Relaxed surfaces of CuBe7Zn4 (R-3m)

Miller indices refer to the conventional cell with roughly a = 4.4 Å, c = 21.9 Å. A slab's termination, or an adsorbate's site, needn't be the most stable one. Unless it was free, the lattice is the bulk crystal's, which may come from another functional.

A (0001) slab (7 Be, 1 Cu and 4 Zn atoms), relaxed in RPBE with the first 6 atoms held:
12
Lattice="4.4621 0 0 -2.231 3.8643 0 0 0 20.1441" pbc="T T F"
Be 2.231 0.016 5.837
Be 1.13 1.924 5.837
Be 3.333 1.924 5.837
Zn 0 0 7.171
Be 0 2.576 7.616
Zn 2.231 1.288 8.061
Be 0 1.289 9.426
Be -1.115 3.22 9.426
Be 1.115 3.22 9.426
Zn 2.231 1.288 10.898
Cu 0 0 11.367
Zn 0 2.576 11.726

A (0001) slab (7 Be, 1 Cu and 4 Zn atoms), relaxed in RPBE with the first 6 atoms held:
12
Lattice="4.4621 0 0 -2.231 3.8643 0 0 0 20.1441" pbc="T T F"
Zn 0 2.576 5.93
Cu 0 0 6.293
Zn 2.231 1.288 6.755
Be 0 1.293 8.232
Be -1.111 3.218 8.232
Be 1.111 3.218 8.232
Zn 2.231 1.288 9.543
Be 0 2.576 10.028
Zn 0 0 10.641
Be 2.231 0.018 11.819
Be 1.131 1.923 11.819
Be 3.331 1.923 11.819

A (0001) slab with Cl added as an adsorbate (21 Be, 1 Cl, 3 Cu and 12 Zn atoms), relaxed in RPBE with the first 18 atoms held:
37
Lattice="0 7.7286 0 -6.6931 3.8643 0 0 0 20.1441" pbc="T T F"
Zn -4.462 2.576 5.93
Zn 0 2.576 5.93
Zn -2.231 6.44 5.93
Cu 0 0 6.293
Cu -2.231 3.864 6.293
Cu -4.462 7.729 6.293
Zn -2.231 1.288 6.755
Zn -4.462 5.152 6.755
Zn 0 5.152 6.755
Be 0 1.293 8.232
Be -5.574 3.218 8.232
Be -3.351 3.218 8.232
Be -1.111 3.218 8.232
Be -2.231 5.157 8.232
Be -5.582 7.082 8.232
Be -3.343 7.082 8.232
Be -1.12 7.082 8.232
Be -4.462 9.021 8.232
Zn -2.214 1.278 9.496
Zn -0.017 5.143 9.496
Zn -4.462 5.172 9.496
Be 0 2.576 9.997
Be -2.231 6.44 9.997
Be -4.462 2.576 10.081
Zn -6.672 3.852 10.66
Zn -2.253 3.852 10.66
Zn -4.462 7.754 10.66
Be -1.089 1.89 11.773
Be -0.05 3.862 11.773
Be -5.555 5.841 11.773
Be -3.369 5.841 11.773
Be -1.142 5.755 11.773
Be -2.181 7.726 11.773
Be -3.288 1.898 11.884
Be -4.462 3.932 11.884
Be -5.636 9.627 11.884
Cl -4.462 2.576 13.557

A (0001) slab with Cl added as an adsorbate (21 Be, 1 Cl, 3 Cu and 12 Zn atoms), relaxed in RPBE with the first 18 atoms held:
37
Lattice="0 7.7286 0 -6.6931 3.8643 0 0 0 20.1441" pbc="T T F"
Zn -4.462 2.576 5.93
Zn 0 2.576 5.93
Zn -2.231 6.44 5.93
Cu 0 0 6.293
Cu -2.231 3.864 6.293
Cu -4.462 7.729 6.293
Zn -2.231 1.288 6.755
Zn -4.462 5.152 6.755
Zn 0 5.152 6.755
Be 0 1.293 8.232
Be -5.574 3.218 8.232
Be -3.351 3.218 8.232
Be -1.111 3.218 8.232
Be -2.231 5.157 8.232
Be -5.582 7.082 8.232
Be -3.343 7.082 8.232
Be -1.12 7.082 8.232
Be -4.462 9.021 8.232
Zn -2.231 1.288 9.523
Zn 0 5.152 9.523
Zn -4.462 5.152 9.638
Be -0.008 2.581 10.006
Be -2.223 6.445 10.006
Be -4.462 10.295 10.006
Zn -6.676 3.874 10.641
Zn -2.248 3.874 10.641
Zn -4.462 7.709 10.641
Be -1.181 1.964 11.772
Be -4.462 3.773 11.825
Be -0.06 3.905 11.772
Be -5.657 5.842 11.825
Be -3.267 5.842 11.825
Be -1.05 5.828 11.772
Be -2.171 7.77 11.772
Be -5.583 9.588 11.772
Be -3.341 9.588 11.772
Cl -4.462 5.152 13.448

A (0001) slab with OH added as an adsorbate (21 Be, 3 Cu, 1 H, 1 O and 12 Zn atoms), relaxed in RPBE with the first 18 atoms held:
38
Lattice="0 7.7286 0 -6.6931 3.8643 0 0 0 20.1441" pbc="T T F"
Zn -4.462 2.576 5.93
Zn 0 2.576 5.93
Zn -2.231 6.44 5.93
Cu 0 0 6.293
Cu -2.231 3.864 6.293
Cu -4.462 7.729 6.293
Zn -2.231 1.288 6.755
Zn -4.462 5.152 6.755
Zn 0 5.152 6.755
Be 0 1.293 8.232
Be -5.574 3.218 8.232
Be -3.351 3.218 8.232
Be -1.111 3.218 8.232
Be -2.231 5.157 8.232
Be -5.582 7.082 8.232
Be -3.343 7.082 8.232
Be -1.12 7.082 8.232
Be -4.462 9.021 8.232
Zn -2.216 1.28 9.506
Zn -0.015 5.144 9.506
Zn -4.462 5.169 9.506
Be 0 2.576 10.008
Be -2.231 6.441 10.008
Be -4.462 2.576 10.052
Zn -6.68 3.857 10.654
Zn -2.244 3.857 10.653
Zn -4.462 7.744 10.654
Be -1.092 1.895 11.799
Be -0.045 3.862 11.799
Be -5.557 5.836 11.799
Be -3.367 5.836 11.799
Be -1.14 5.759 11.799
Be -2.187 7.727 11.799
Be -3.296 1.903 11.904
Be -4.462 3.923 11.903
Be -5.629 9.631 11.903
O -4.462 2.576 12.96
H -4.463 2.576 13.935

A (0001) slab with OH added as an adsorbate (21 Be, 3 Cu, 1 H, 1 O and 12 Zn atoms), relaxed in RPBE with the first 18 atoms held:
38
Lattice="0 7.7286 0 -6.6931 3.8643 0 0 0 20.1441" pbc="T T F"
Zn -4.462 2.576 5.93
Zn 0 2.576 5.93
Zn -2.231 6.44 5.93
Cu 0 0 6.293
Cu -2.231 3.864 6.293
Cu -4.462 7.729 6.293
Zn -2.231 1.288 6.755
Zn -4.462 5.152 6.755
Zn 0 5.152 6.755
Be 0 1.293 8.232
Be -5.574 3.218 8.232
Be -3.351 3.218 8.232
Be -1.111 3.218 8.232
Be -2.231 5.157 8.232
Be -5.582 7.082 8.232
Be -3.343 7.082 8.232
Be -1.12 7.082 8.232
Be -4.462 9.021 8.232
Zn -2.231 1.288 9.535
Zn 0 5.152 9.535
Zn -4.462 5.152 9.618
Be -4.462 2.587 10.013
Be -6.684 6.435 10.013
Be -2.24 6.435 10.013
Zn -6.682 3.871 10.628
Zn -2.241 3.871 10.628
Zn -4.462 7.716 10.629
Be -1.183 1.974 11.802
Be -0.07 3.902 11.802
Be -1.048 5.838 11.802
Be -2.161 7.766 11.802
Be -5.575 9.582 11.802
Be -3.349 9.581 11.802
Be -4.462 3.744 11.86
Be -5.682 5.856 11.861
Be -3.242 5.856 11.861
O -4.462 5.152 12.809
H -4.462 5.15 13.783
